Relaxed structures from a DFT study of a C dangling bond (backed by three Si) near the interface of SiO2 on the polar faces of 4H-SiC

They can include metastable forms and reference structures, such as a clean host or a free molecule. Learned potentials proposed many of the starting structures, and made any amorphous part.

A reaction's end (C91FH9O64Si120), relaxed in r2SCAN:
285
Lattice="11.0972 0 0 -0.4268 11.089 0 -0.8096 0.6209 25.9901" pbc="T T T"
C 4.038 4.636 0.502
C 3.143 7.633 0.616
C 4.921 1.625 0.657
C 1.87 2.383 0.744
C 0.939 5.3 0.714
C 6.125 6.874 0.687
C 8.253 9.043 0.693
C 2.316 10.553 0.729
C 10.827 0.125 0.76
C 7.932 1.052 0.754
C 9.984 3.055 0.784
C 7.007 3.894 0.786
C 9.156 6.081 0.802
C 0.163 8.298 0.796
C 5.261 9.843 0.839
Si 3.612 2.898 1.222
Si 2.727 5.855 1.152
Si 5.711 5.138 1.288
Si 7.822 7.33 1.34
Si 4.842 8.076 1.344
Si 1.879 8.824 1.334
Si 7.02 10.339 1.287
Si 1.449 0.659 1.355
Si 6.569 2.182 1.367
Si 0.583 3.578 1.372
Si 8.712 4.327 1.385
Si -0.249 6.592 1.423
Si 9.965 9.51 1.369
Si 3.993 11.071 1.424
Si 9.613 1.373 1.498
C 2.726 5.847 3.117
C 1.45 0.671 3.247
C 6.571 2.157 3.249
C 3.598 2.902 3.16
C 5.705 5.118 3.193
C 7.852 7.325 3.226
C 4.853 8.075 3.226
C 1.884 8.811 3.227
C 7.006 10.313 3.2
C 9.579 1.392 3.332
C 0.598 3.609 3.254
C 8.714 4.363 3.259
C -0.243 6.576 3.279
C 9.978 9.527 3.253
C 4 11.049 3.283
Si 5.285 3.393 3.845
Si 2.319 4.13 3.813
Si 4.424 6.342 3.824
Si 1.476 7.076 3.844
Si 6.568 8.571 3.839
Si 6.146 0.437 3.874
Si 3.154 1.192 3.871
Si 0.191 1.897 3.914
Si 8.278 2.639 3.892
Si 10.426 4.847 3.884
Si 7.416 5.6 3.85
Si 9.56 7.808 3.88
Si 3.58 9.31 3.875
Si 0.599 10.031 3.874
Si 8.706 10.754 3.899
C 5.293 3.385 5.747
C 2.325 4.13 5.731
C 7.424 5.6 5.744
C 4.434 6.345 5.73
C 1.475 7.077 5.744
C 6.572 8.568 5.739
C 6.153 0.421 5.763
C 3.161 1.181 5.77
C 0.184 1.9 5.791
C 8.28 2.636 5.772
C 10.426 4.853 5.766
C 9.567 7.81 5.766
C 3.588 9.306 5.767
C 0.604 10.034 5.772
C 8.706 10.758 5.78
Si 1.462 0.672 6.407
Si 9.562 1.399 6.386
Si 6.569 2.143 6.381
Si 3.594 2.899 6.391
Si 0.623 3.632 6.379
Si 8.711 4.366 6.373
Si 5.712 5.115 6.363
Si 2.744 5.847 6.381
Si -0.233 6.582 6.369
Si 7.848 7.33 6.364
Si 4.867 8.069 6.374
Si 1.889 8.801 6.391
Si 9.994 9.534 6.398
Si 6.998 10.28 6.4
Si 4.017 11.03 6.395
C 5.714 5.116 8.248
C -0.226 6.586 8.248
C 7.85 7.336 8.241
C 1.464 0.674 8.297
C 9.564 1.395 8.26
C 6.568 2.132 8.265
C 3.6 2.891 8.29
C 0.631 3.632 8.259
C 8.718 4.362 8.252
C 2.745 5.846 8.282
C 4.873 8.067 8.27
C 1.893 8.8 8.282
C 9.998 9.539 8.284
C 7.002 10.283 8.291
C 4.021 11.025 8.292
Si 6.981 3.863 8.843
Si 9.15 6.118 8.832
Si 7.862 0.922 8.919
Si 4.87 1.657 8.943
Si 1.897 2.405 8.928
Si 10.027 3.111 8.854
Si 4.021 4.614 8.922
Si 1.04 5.35 8.913
Si 6.152 6.835 8.894
Si 3.176 7.57 8.92
Si 0.185 8.304 8.906
Si 8.285 9.049 8.908
Si 5.296 9.788 8.926
Si 2.318 10.526 8.92
Si -0.677 11.27 8.913
C 10.042 3.098 10.716
C 6.976 3.852 10.695
C 9.153 6.123 10.683
C 7.87 0.925 10.831
C 1.898 2.412 10.836
C 4.029 4.613 10.83
C 1.042 5.346 10.825
C 6.158 6.833 10.792
C 3.184 7.571 10.828
C 0.184 8.298 10.798
C 8.288 9.047 10.804
C 5.301 9.787 10.831
C 2.318 10.526 10.809
C -0.677 11.277 10.806
C 4.871 1.654 10.873
Si 8.723 4.358 11.112
Si 1.464 0.677 11.416
Si 5.763 5.096 11.398
Si -0.266 6.564 11.407
Si 7.873 7.302 11.399
Si 1.888 8.802 11.428
Si 10.005 9.545 11.406
Si 7.013 10.281 11.447
Si 9.579 1.429 11.46
Si 6.598 2.166 11.457
Si 3.592 2.904 11.505
Si 0.595 3.625 11.463
Si 2.756 5.847 11.463
Si 4.894 8.063 11.471
Si 4.013 11 11.484
C 8.733 4.341 12.837
C 1.473 0.677 13.274
C 5.81 5.081 13.278
C -0.291 6.536 13.311
C 7.895 7.273 13.299
C 1.873 8.797 13.305
C 10.011 9.56 13.276
C 7.018 10.28 13.335
C 9.581 1.455 13.441
C 6.615 2.176 13.392
C 0.56 3.629 13.418
C 2.778 5.861 13.37
C 4.915 8.056 13.416
C 4.016 10.981 13.407
C 3.578 2.92 13.469
Si 7.631 5.439 13.811
Si 8.351 2.881 13.895
Si 10.19 4.795 13.864
Si 4.551 6.299 13.934
Si 1.415 7.074 13.91
Si 9.591 7.817 13.861
Si 0.613 10.046 13.897
Si 8.725 10.781 13.94
Si 6.167 0.425 13.968
Si 3.161 1.146 13.97
Si 0.225 1.876 13.998
Si 5.344 3.412 13.969
Si 2.245 4.195 14.049
Si 6.658 8.53 13.979
Si 3.553 9.217 14.039
C 8.714 4.41 15.162
H 1.255 7.147 15.358
O 9.537 7.95 15.494
O 0.667 10.212 15.546
O 6.068 0.407 15.586
O 2.963 1.019 15.604
O 5.517 3.621 15.6
O 4.795 6.163 15.565
O 6.987 8.574 15.616
O 8.733 10.527 15.574
O 0.444 1.666 15.659
O 2.001 4.473 15.668
O 3.332 8.94 15.66
Si 8.49 9.017 16.144
Si 1.536 0.543 16.233
H 8.693 4.452 16.247
Si 5.199 4.91 16.528
H 10.435 1.791 17.026
Si 6.231 0.757 17.137
Si 2.414 5.122 17.102
O 2.458 6.738 17.102
Si 3.086 8.236 17.114
O 7.468 1.78 17.293
O 3.895 4.558 17.417
O 4.896 1.486 17.709
O 6.295 5.277 17.651
O 8.765 8.977 17.712
O 4.548 8.183 17.796
O 1.231 11.494 17.835
O 10.052 1.555 17.884
O 6.058 10.428 17.903
O 2.098 9.092 18.068
Si 8.645 2.158 18.339
O 1.516 4.562 18.324
O 8.742 3.778 18.488
Si 5.597 9.06 18.633
O 8.975 6.487 18.681
Si 8.417 7.988 18.941
Si 1.495 10.314 18.942
O 6.8 8.067 19.041
Si 4.588 2.218 19.124
O 3.025 2.583 19.283
Si 5.909 5.038 19.253
O 5.525 3.477 19.414
Si 8.731 5.076 19.462
Si 1.911 3.687 19.645
O 8.239 1.426 19.725
H 4.847 5.922 19.708
O 0.103 9.99 19.679
O 4.89 9.496 20.033
O 7.261 5.231 20.122
O 2.548 10.66 20.15
O 5.034 1.13 20.232
O 0.559 2.973 20.177
O 9.07 8.579 20.281
O 9.842 4.862 20.607
Si 4.088 10.764 20.662
Si -0.97 9.663 20.844
O 2.461 4.641 20.86
Si 8.739 1.164 21.23
H 5.141 8.205 21.239
Si -0.479 3.599 21.268
O 9.301 10.973 21.315
O 9.562 2.474 21.701
O 1.049 6.671 21.733
F 5.227 7.455 21.793
O 7.399 0.958 22.13
O -0.22 8.984 22.11
Si 1.678 5.233 22.159
O 4.56 10.697 22.213
O 0.437 4.2 22.478
Si 0.181 7.57 22.767
Si 5.684 11.601 22.99
O 9.926 6.745 23.168
O 2.557 5.474 23.487
O 5.298 1.657 23.744
O 8.745 4.475 24.11
O 1.1 7.711 24.097
O 2.043 9.971 24.129
O 6.245 10.708 24.225
O 2.705 1.495 24.303
O 9.652 2.042 24.298
O 4.096 3.665 24.277
O 5.075 5.974 24.332
O 3.87 8.159 24.254
O 6.629 8.283 24.29
O 8.745 10.357 24.341
O -0.021 11.407 24.328
Si 9.54 5.873 24.465
Si 3.678 5.151 24.61
Si 4.123 2.142 24.747
Si 2.363 8.516 24.737
Si 5.272 7.515 24.794
Si 7.34 9.671 24.828
H 4.855 10.5 24.876
Si 1.496 11.287 24.852
Si 9.605 11.665 24.886
Si 8.728 3.139 25.054
O -0.157 5.617 25.288
O 8.53 6.804 25.343
O 7.377 2.166 25.352
O 4.072 10.645 25.444
H 0.984 3.014 25.637
H 6.223 4.494 25.682
H -0.664 8.874 25.691

A reaction's end (C91FH7O63Si120), relaxed in r2SCAN:
282
Lattice="11.0972 0 0 -0.4268 11.089 0 -0.8096 0.6209 25.9901" pbc="T T T"
C 4.051 4.636 0.499
C 4.936 1.624 0.647
C 3.155 7.627 0.616
C 7.947 1.05 0.749
C 1.882 2.38 0.744
C 0.951 5.297 0.714
C 6.138 6.871 0.692
C 8.269 9.03 0.694
C 2.324 10.551 0.732
C 10.842 0.116 0.759
C 9.999 3.05 0.78
C 7.018 3.892 0.784
C 9.167 6.073 0.804
C 0.177 8.291 0.799
C 5.278 9.831 0.852
Si 3.623 2.897 1.219
Si 2.738 5.849 1.156
Si 5.724 5.133 1.29
Si 7.838 7.326 1.344
Si 4.851 8.06 1.348
Si 1.889 8.819 1.336
Si 7.05 10.332 1.272
Si 1.457 0.657 1.359
Si 6.584 2.178 1.365
Si 0.595 3.575 1.372
Si 8.726 4.321 1.385
Si -0.238 6.586 1.425
Si 9.978 9.502 1.37
Si 3.998 11.072 1.41
Si 9.628 1.368 1.495
C 2.738 5.844 3.118
C 1.462 0.668 3.248
C 6.583 2.155 3.247
C 3.611 2.899 3.157
C 5.717 5.115 3.194
C 7.863 7.322 3.229
C 4.864 8.075 3.225
C 1.896 8.808 3.228
C 7.018 10.312 3.191
C 9.591 1.389 3.33
C 0.609 3.607 3.254
C 8.726 4.359 3.259
C -0.232 6.572 3.281
C 9.99 9.523 3.254
C 4.016 11.045 3.271
Si 5.297 3.391 3.845
Si 2.33 4.126 3.815
Si 4.435 6.339 3.826
Si 1.486 7.073 3.846
Si 6.582 8.57 3.839
Si 6.16 0.434 3.871
Si 3.167 1.188 3.867
Si 0.202 1.895 3.915
Si 8.29 2.636 3.892
Si 10.437 4.844 3.887
Si 7.428 5.596 3.853
Si 9.572 7.805 3.884
Si 3.591 9.308 3.874
Si 0.61 10.029 3.876
Si 8.717 10.752 3.898
C 5.304 3.383 5.747
C 2.335 4.127 5.731
C 7.434 5.597 5.746
C 4.445 6.344 5.73
C 1.485 7.075 5.745
C 6.582 8.567 5.738
C 6.163 0.419 5.76
C 3.173 1.178 5.767
C 0.194 1.898 5.792
C 8.29 2.634 5.772
C 10.436 4.851 5.767
C 9.577 7.808 5.768
C 3.599 9.305 5.766
C 0.614 10.032 5.773
C 8.716 10.756 5.779
Si 1.473 0.671 6.408
Si 9.572 1.397 6.388
Si 6.579 2.141 6.383
Si 3.604 2.897 6.392
Si 0.633 3.63 6.381
Si 8.722 4.363 6.375
Si 5.722 5.113 6.365
Si 2.754 5.846 6.384
Si -0.223 6.58 6.372
Si 7.858 7.329 6.366
Si 4.877 8.068 6.376
Si 1.899 8.799 6.393
Si 10.004 9.533 6.4
Si 7.008 10.279 6.401
Si 4.028 11.029 6.396
C 5.722 5.115 8.249
C -0.217 6.585 8.25
C 7.858 7.335 8.242
C 1.474 0.673 8.297
C 9.573 1.394 8.262
C 6.577 2.131 8.265
C 3.609 2.89 8.291
C 0.64 3.631 8.261
C 8.727 4.361 8.253
C 2.754 5.845 8.283
C 4.882 8.067 8.271
C 1.902 8.8 8.283
C 10.007 9.538 8.286
C 7.01 10.283 8.292
C 4.03 11.024 8.292
Si 6.989 3.862 8.846
Si 9.159 6.117 8.835
Si 7.871 0.921 8.923
Si 4.879 1.656 8.946
Si 1.905 2.405 8.931
Si 10.035 3.11 8.857
Si 4.029 4.613 8.925
Si 1.048 5.35 8.917
Si 6.161 6.835 8.896
Si 3.184 7.569 8.923
Si 0.193 8.304 8.909
Si 8.293 9.049 8.911
Si 5.305 9.787 8.929
Si 2.327 10.526 8.923
Si -0.669 11.269 8.916
C 10.049 3.098 10.719
C 6.983 3.852 10.697
C 9.16 6.123 10.684
C 7.877 0.926 10.834
C 1.906 2.413 10.838
C 4.036 4.613 10.833
C 1.05 5.346 10.828
C 6.165 6.833 10.794
C 3.191 7.571 10.83
C 0.192 8.299 10.8
C 8.295 9.048 10.806
C 5.308 9.787 10.833
C 2.325 10.527 10.811
C -0.67 11.277 10.808
C 4.878 1.654 10.875
Si 8.731 4.358 11.116
Si 1.471 0.678 11.421
Si 5.77 5.096 11.402
Si -0.259 6.565 11.41
Si 7.88 7.303 11.402
Si 1.895 8.802 11.432
Si 10.012 9.546 11.41
Si 9.586 1.429 11.465
Si 6.605 2.167 11.463
Si 3.6 2.904 11.511
Si 0.602 3.625 11.468
Si 2.763 5.848 11.467
Si 4.9 8.064 11.475
Si 7.02 10.282 11.452
Si 4.02 11.001 11.489
C 8.739 4.341 12.84
C 1.479 0.679 13.278
C 5.816 5.082 13.282
C -0.285 6.537 13.313
C 7.901 7.274 13.3
C 1.879 8.799 13.308
C 10.017 9.562 13.28
C 7.023 10.282 13.34
C 9.587 1.456 13.445
C 6.621 2.178 13.397
C 0.566 3.629 13.422
C 2.784 5.862 13.373
C 4.92 8.058 13.419
C 4.021 10.982 13.41
C 3.584 2.922 13.474
Si 7.637 5.441 13.815
Si 8.356 2.882 13.899
Si 10.196 4.796 13.868
Si 4.556 6.301 13.938
Si 1.421 7.075 13.914
Si 9.597 7.818 13.866
Si 0.619 10.048 13.903
Si 8.73 10.781 13.946
Si 6.17 0.428 13.976
Si 3.166 1.148 13.977
Si 0.231 1.876 14.006
Si 5.349 3.414 13.977
Si 6.664 8.53 13.981
Si 3.558 9.219 14.047
Si 2.25 4.198 14.055
C 8.719 4.411 15.165
H 1.261 7.148 15.361
O 9.54 7.952 15.497
O 6.057 0.421 15.592
O 2.968 1.023 15.61
O 5.514 3.626 15.609
O 4.799 6.167 15.568
O 6.992 8.57 15.615
O 0.674 10.215 15.551
O 8.736 10.527 15.579
O 0.448 1.665 15.666
O 2.004 4.482 15.673
O 3.334 8.946 15.666
Si 1.543 0.544 16.243
Si 8.491 9.016 16.151
H 8.699 4.454 16.25
Si 5.196 4.917 16.536
H 10.435 1.785 17.044
Si 2.411 5.135 17.109
O 2.456 6.751 17.107
Si 3.096 8.246 17.128
Si 6.243 0.742 17.15
O 7.47 1.783 17.288
O 3.891 4.573 17.426
O 6.291 5.284 17.661
O 8.767 8.97 17.717
O 4.909 1.447 17.758
O 4.562 8.181 17.796
O 1.239 11.498 17.844
O 10.05 1.552 17.901
O 6.107 10.403 17.875
O 2.111 9.104 18.085
Si 8.639 2.157 18.344
O 1.509 4.577 18.329
O 8.741 3.779 18.491
Si 5.599 9.067 18.649
O 8.97 6.484 18.687
Si 8.41 7.987 18.947
Si 1.5 10.323 18.962
O 6.798 8.063 19.058
Si 4.581 2.209 19.154
O 3.018 2.598 19.271
Si 5.91 5.035 19.26
O 5.517 3.478 19.414
Si 8.73 5.075 19.466
Si 1.904 3.693 19.646
O 8.217 1.434 19.727
H 4.861 5.928 19.741
O 0.091 10.003 19.674
O 4.874 9.556 19.993
O 7.261 5.225 20.133
O 0.554 2.976 20.183
O 2.528 10.667 20.188
O 4.986 1.162 20.308
O 9.073 8.573 20.286
O 9.839 4.861 20.615
Si 4.081 10.763 20.694
Si -0.983 9.677 20.838
O 2.451 4.645 20.868
Si 8.701 1.165 21.239
Si -0.49 3.592 21.273
O 9.274 10.976 21.314
O 9.546 2.471 21.703
O 1.042 6.677 21.741
O 7.36 0.964 22.127
O -0.224 9.002 22.105
Si 1.663 5.235 22.163
O 4.555 10.668 22.244
O 0.427 4.199 22.485
Si 0.172 7.589 22.761
Si 5.674 11.558 23.037
O 9.926 6.756 23.173
O 2.551 5.49 23.489
O 5.292 1.636 23.772
O 8.772 4.465 24.105
O 1.093 7.762 24.088
O 3.872 8.134 24.245
O 2.143 10.005 24.188
O 6.332 10.749 24.248
O 2.709 1.511 24.328
O 9.656 2.014 24.299
O 4.107 3.687 24.256
O 5.087 5.987 24.317
O 6.628 8.282 24.274
O -0.004 11.387 24.316
O 8.801 10.297 24.364
Si 9.551 5.871 24.464
Si 3.684 5.169 24.602
Si 4.13 2.173 24.737
Si 2.375 8.513 24.738
Si 5.282 7.526 24.808
Si 7.35 9.67 24.823
Si 1.501 11.299 24.861
Si 9.618 11.636 24.881
Si 8.743 3.127 25.047
O -0.141 5.629 25.285
O 8.529 6.788 25.344
O 7.379 2.183 25.354
F 4.229 10.554 25.42
H 0.992 3.011 25.637
H 6.234 4.492 25.68
H -0.654 8.868 25.693

A reaction's end (C91FH9O64Si120), relaxed in HSE06:
285
Lattice="11.0972 0 0 -0.4268 11.089 0 -0.8096 0.6209 25.9901" pbc="T T T"
C 4.047 4.635 0.518
C 3.145 7.625 0.632
C 4.936 1.624 0.668
C 0.944 5.297 0.731
C 6.137 6.869 0.721
C 8.262 9.036 0.715
C 10.84 0.12 0.786
C 7.946 1.055 0.767
C 1.88 2.38 0.768
C 9.996 3.051 0.808
C 7.016 3.893 0.807
C 9.164 6.074 0.823
C 0.172 8.293 0.821
C 2.321 10.555 0.757
C 5.276 9.836 0.86
Si 3.623 2.897 1.238
Si 2.732 5.849 1.174
Si 5.719 5.132 1.31
Si 7.046 10.338 1.297
Si 1.455 0.66 1.383
Si 6.582 2.18 1.389
Si 0.593 3.576 1.395
Si 8.722 4.323 1.41
Si -0.241 6.587 1.448
Si 7.835 7.328 1.365
Si 4.844 8.063 1.358
Si 1.885 8.82 1.355
Si 9.973 9.504 1.39
Si 3.996 11.074 1.431
Si 9.625 1.369 1.52
C 2.736 5.845 3.131
C 3.61 2.9 3.173
C 5.714 5.116 3.211
C 7.861 7.324 3.247
C 4.861 8.078 3.236
C 1.893 8.809 3.244
C 7.015 10.314 3.209
C 1.46 0.669 3.268
C 6.58 2.156 3.267
C 0.608 3.608 3.273
C 8.723 4.361 3.28
C -0.234 6.574 3.301
C 9.987 9.524 3.271
C 4.014 11.046 3.289
C 9.589 1.39 3.352
Si 2.33 4.128 3.827
Si 4.432 6.342 3.835
Si 6.578 8.572 3.849
Si 6.158 0.436 3.885
Si 3.166 1.19 3.882
Si 0.201 1.896 3.93
Si 8.288 2.637 3.907
Si 5.295 3.393 3.859
Si 10.435 4.845 3.901
Si 7.425 5.598 3.866
Si 1.485 7.074 3.858
Si 9.57 7.807 3.897
Si 3.589 9.31 3.886
Si 0.607 10.029 3.889
Si 8.715 10.752 3.913
C 2.335 4.129 5.739
C 4.443 6.346 5.737
C 6.58 8.568 5.745
C 6.161 0.419 5.771
C 3.172 1.179 5.777
C 0.193 1.899 5.803
C 8.289 2.635 5.784
C 5.302 3.385 5.757
C 10.435 4.851 5.778
C 7.432 5.599 5.755
C 1.485 7.076 5.753
C 9.576 7.81 5.778
C 3.597 9.306 5.774
C 0.613 10.033 5.783
C 8.714 10.756 5.79
Si 1.472 0.671 6.414
Si 9.571 1.398 6.393
Si 6.577 2.142 6.388
Si 3.603 2.898 6.398
Si 0.633 3.631 6.386
Si 8.72 4.365 6.38
Si 5.72 5.115 6.368
Si 2.753 5.847 6.389
Si -0.224 6.581 6.376
Si 7.856 7.33 6.369
Si 4.875 8.069 6.38
Si 1.898 8.8 6.398
Si 10.002 9.534 6.406
Si 7.006 10.28 6.407
Si 4.027 11.03 6.401
C 5.721 5.117 8.249
C 7.857 7.337 8.243
C 1.473 0.674 8.3
C 9.572 1.394 8.263
C 6.576 2.131 8.267
C 3.608 2.891 8.293
C 0.641 3.632 8.262
C 8.727 4.362 8.256
C 2.754 5.846 8.285
C -0.216 6.586 8.251
C 4.881 8.068 8.272
C 1.901 8.8 8.286
C 10.007 9.539 8.288
C 7.009 10.283 8.294
C 4.029 11.025 8.295
Si 6.987 3.863 8.84
Si 9.159 6.12 8.829
Si 7.87 0.922 8.921
Si 4.878 1.656 8.946
Si 1.905 2.405 8.93
Si 10.037 3.109 8.853
Si 4.029 4.613 8.923
Si 1.048 5.35 8.915
Si 6.16 6.836 8.893
Si 3.184 7.57 8.921
Si 0.194 8.304 8.906
Si 8.292 9.05 8.908
Si 5.304 9.788 8.928
Si 2.327 10.526 8.921
Si -0.669 11.27 8.914
C 10.052 3.096 10.711
C 6.982 3.852 10.687
C 9.162 6.125 10.675
C 7.877 0.926 10.828
C 1.906 2.413 10.833
C 4.037 4.613 10.826
C 1.051 5.346 10.822
C 6.164 6.834 10.787
C 3.192 7.571 10.824
C 0.193 8.298 10.794
C 8.294 9.049 10.8
C 5.308 9.788 10.828
C 2.326 10.527 10.807
C -0.67 11.278 10.803
C 4.878 1.654 10.871
Si 8.732 4.358 11.092
Si 1.471 0.678 11.41
Si 5.771 5.096 11.389
Si -0.258 6.564 11.399
Si 7.881 7.302 11.389
Si 1.896 8.802 11.422
Si 10.013 9.546 11.397
Si 7.02 10.283 11.441
Si 9.586 1.429 11.457
Si 6.605 2.168 11.451
Si 3.6 2.905 11.503
Si 0.603 3.625 11.459
Si 2.764 5.847 11.456
Si 4.901 8.064 11.466
Si 4.021 11.002 11.481
C 8.741 4.34 12.815
C 1.479 0.679 13.265
C 5.82 5.084 13.266
C -0.282 6.533 13.298
C 7.903 7.271 13.282
C 1.88 8.798 13.296
C 10.018 9.56 13.264
C 7.022 10.282 13.328
C 9.586 1.456 13.431
C 6.623 2.181 13.378
C 0.566 3.629 13.411
C 2.787 5.862 13.358
C 4.922 8.058 13.406
C 4.021 10.982 13.4
C 3.584 2.924 13.462
Si 10.195 4.794 13.844
Si 7.64 5.438 13.79
Si 9.598 7.815 13.843
Si 8.358 2.884 13.873
Si 4.559 6.301 13.92
Si 1.423 7.073 13.896
Si 0.62 10.048 13.884
Si 8.732 10.777 13.928
Si 6.172 0.433 13.959
Si 3.164 1.148 13.962
Si 0.23 1.875 13.99
Si 5.351 3.416 13.956
Si 2.25 4.199 14.041
Si 6.668 8.529 13.961
Si 3.559 9.219 14.032
C 8.721 4.41 15.131
H 1.266 7.142 15.345
O 4.805 6.166 15.547
O 9.546 7.944 15.472
O 0.673 10.214 15.528
O 6.062 0.453 15.573
O 2.961 1.023 15.592
O 0.445 1.661 15.648
O 5.519 3.629 15.585
O 7.001 8.563 15.591
O 8.74 10.514 15.557
O 2.003 4.49 15.656
O 3.337 8.947 15.652
Si 8.498 9.005 16.123
Si 1.537 0.54 16.219
H 8.703 4.451 16.215
Si 5.199 4.916 16.511
H 10.431 1.797 17.021
Si 6.247 0.762 17.131
Si 2.417 5.139 17.089
O 2.471 6.754 17.089
Si 3.092 8.255 17.11
O 7.474 1.793 17.29
O 3.895 4.574 17.398
O 6.291 5.278 17.637
O 8.776 8.947 17.687
O 4.916 1.451 17.753
O 4.544 8.219 17.808
O 6.12 10.415 17.831
O 1.235 11.481 17.819
O 10.053 1.57 17.88
O 2.086 9.082 18.071
Si 8.646 2.162 18.341
O 1.524 4.6 18.321
O 8.738 3.782 18.489
Si 5.62 9.095 18.618
O 8.974 6.476 18.696
Si 8.417 7.982 18.927
Si 1.498 10.316 18.942
O 6.803 8.075 19.026
Si 4.571 2.22 19.14
O 3.01 2.61 19.249
Si 5.906 5.034 19.232
O 5.506 3.485 19.398
Si 8.723 5.068 19.473
Si 1.9 3.706 19.636
O 8.241 1.432 19.722
H 4.857 5.931 19.704
O 0.104 10.008 19.685
O 4.943 9.605 19.982
O 7.247 5.229 20.115
O 2.555 10.654 20.141
O 0.546 2.991 20.154
O 4.966 1.186 20.304
O 9.075 8.578 20.257
O 9.811 4.835 20.633
H 3.049 7.44 20.634
Si 4.089 10.78 20.68
Si -0.98 9.665 20.834
O 2.444 4.642 20.866
Si 8.708 1.151 21.236
H 4.369 7.937 21.201
Si -0.487 3.575 21.27
O 9.266 10.953 21.312
O 3.514 7.587 21.459
O 9.57 2.439 21.705
O 0.978 6.617 21.752
O 7.359 0.967 22.114
O -0.234 8.97 22.093
Si 1.663 5.209 22.177
O 4.56 10.682 22.227
O 0.439 4.154 22.479
Si 0.165 7.57 22.772
Si 5.678 11.562 23.031
O 9.915 6.762 23.218
O 2.521 5.437 23.523
O 5.294 1.627 23.784
O 8.767 4.463 24.143
O 1.109 7.76 24.077
O 2.134 10.012 24.221
O 6.34 10.735 24.224
O 9.642 2.012 24.328
O 4.138 3.687 24.287
O 5.067 5.998 24.339
O 3.887 8.168 24.307
O 6.63 8.277 24.31
O -0.005 11.406 24.348
O 2.715 1.515 24.354
O 8.803 10.301 24.403
Si 9.542 5.87 24.5
Si 3.678 5.162 24.62
Si 2.374 8.516 24.748
Si 4.14 2.171 24.756
Si 5.28 7.527 24.842
Si 7.347 9.673 24.842
Si 1.5 11.309 24.889
Si 9.617 11.642 24.912
Si 8.737 3.126 25.08
O -0.153 5.639 25.321
O 7.377 2.182 25.393
O 8.521 6.778 25.381
F 4.246 10.584 25.45
H 0.991 3.009 25.663
H 6.23 4.494 25.704
H -0.66 8.869 25.717
